Relaxed surfaces of La8Sn3BiN2OF (P21)

Miller indices refer to the conventional cell with roughly a = 9.0 Å, b = 10.6 Å, c = 9.8 Å, beta = 90.1°. A slab's termination, or an adsorbate's site, needn't be the most stable one. Unless it was free, the lattice is the bulk crystal's, which may come from another functional.

A (101) slab with N added as an adsorbate (4 Bi, 4 F, 32 La, 9 N, 4 O and 12 Sn atoms), relaxed in RPBE with the first 47 atoms held:
65
Lattice="10.611 0 0 0 13.6277 0 0 0 27.9697" pbc="T T F"
F 1.052 12.067 6.592
N 4.117 5.385 6.864
La 2.063 4.88 6.963
Bi 4.022 0.862 7.252
Sn 1.199 8.03 7.342
La 3.202 11.281 7.432
La 0.494 0.805 7.681
La 4.681 7.578 7.668
La 5.647 4.027 7.815
La 9.918 10.861 7.898
Sn 8.997 3.333 8.006
Sn 6.633 10.329 7.992
La 8.709 6.595 8.297
N 9.512 13.061 8.538
La 7.26 13.54 8.465
O 6.449 6.244 8.649
O 1.094 1.388 9.894
N 4.261 8.14 10.024
La 3.242 0.816 10.509
La 2.098 7.707 10.479
Sn 1.482 11.047 10.494
Sn 3.865 4.062 10.624
La 0.417 3.624 10.747
La 5.806 6.766 10.981
La 10.101 0.147 11.13
La 4.777 10.459 11.058
Bi 9.207 6.475 11.574
La 7.357 2.722 11.684
La 8.794 9.812 11.67
Sn 6.943 13.016 11.72
N 9.556 2.473 12.071
F 6.492 9.091 12.14
F 1.186 4.537 13.33
N 4.25 11.154 13.399
Sn 1.638 0.612 13.749
La 3.489 3.815 13.8
La 2.052 10.906 13.786
Bi 3.902 7.153 13.896
La 4.795 13.481 14.34
La 10.083 3.169 14.412
La 0.5 6.862 14.489
La 5.723 10.004 14.723
Sn 9.17 9.566 14.846
Sn 6.787 2.581 14.975
La 7.404 5.921 14.991
La 8.547 12.812 14.961
N 9.567 5.488 15.446
O 6.396 12.224 15.55
N 10.539 2.123 16.7
N 4.18 0.568 16.842
O 1.125 7.385 16.806
La 1.709 0.395 16.927
La 3.387 6.999 17.153
Sn 1.532 3.551 17.495
Sn 3.76 10.179 17.475
La 4.75 2.668 17.574
La 0.416 9.594 17.647
La 9.912 6.096 17.798
La 5.712 12.8 17.775
La 8.801 2.171 18.009
Sn 6.451 5.656 18.082
Bi 9.22 12.457 18.259
La 7.423 8.919 18.451
N 9.435 8.267 18.587
F 6.309 1.388 18.87

A (101) slab (4 Bi, 4 F, 32 La, 8 N, 4 O and 12 Sn atoms), relaxed in RPBE with the first 47 atoms held:
64
Lattice="10.611 0 0 0 13.6277 0 0 0 27.9697" pbc="T T F"
F 1.052 12.067 6.592
N 4.117 5.385 6.864
La 2.063 4.88 6.963
Bi 4.022 0.862 7.252
Sn 1.199 8.03 7.342
La 3.202 11.281 7.432
La 0.494 0.805 7.681
La 4.681 7.578 7.668
La 5.647 4.027 7.815
La 9.918 10.861 7.898
Sn 8.997 3.333 8.006
Sn 6.633 10.329 7.992
La 8.709 6.595 8.297
N 9.512 13.061 8.538
La 7.26 13.54 8.465
O 6.449 6.244 8.649
O 1.094 1.388 9.894
N 4.261 8.14 10.024
La 3.242 0.816 10.509
La 2.098 7.707 10.479
Sn 1.482 11.047 10.494
Sn 3.865 4.062 10.624
La 0.417 3.624 10.747
La 5.806 6.766 10.981
La 10.101 0.147 11.13
La 4.777 10.459 11.058
Bi 9.207 6.475 11.574
La 7.357 2.722 11.684
La 8.794 9.812 11.67
Sn 6.943 13.016 11.72
N 9.556 2.473 12.071
F 6.492 9.091 12.14
F 1.186 4.537 13.33
N 4.25 11.154 13.399
Sn 1.638 0.612 13.749
La 3.489 3.815 13.8
La 2.052 10.906 13.786
Bi 3.902 7.153 13.896
La 4.795 13.481 14.34
La 10.083 3.169 14.412
La 0.5 6.862 14.489
La 5.723 10.004 14.723
Sn 9.17 9.566 14.846
Sn 6.787 2.581 14.975
La 7.404 5.921 14.991
La 8.547 12.812 14.961
N 9.567 5.488 15.446
O 6.398 12.239 15.578
O 1.144 7.375 16.823
N 4.202 0.562 16.939
La 1.947 0.077 17.004
La 3.407 7.029 17.171
Sn 1.309 3.281 17.498
Sn 3.688 10.287 17.464
La 4.604 2.757 17.576
La 0.341 9.591 17.656
La 9.985 6.041 17.801
La 5.794 12.815 17.79
La 8.508 2.329 18.037
Sn 6.498 5.587 18.121
Bi 9.318 12.74 18.224
La 7.367 8.74 18.507
N 9.422 8.232 18.607
F 6.361 1.559 18.88
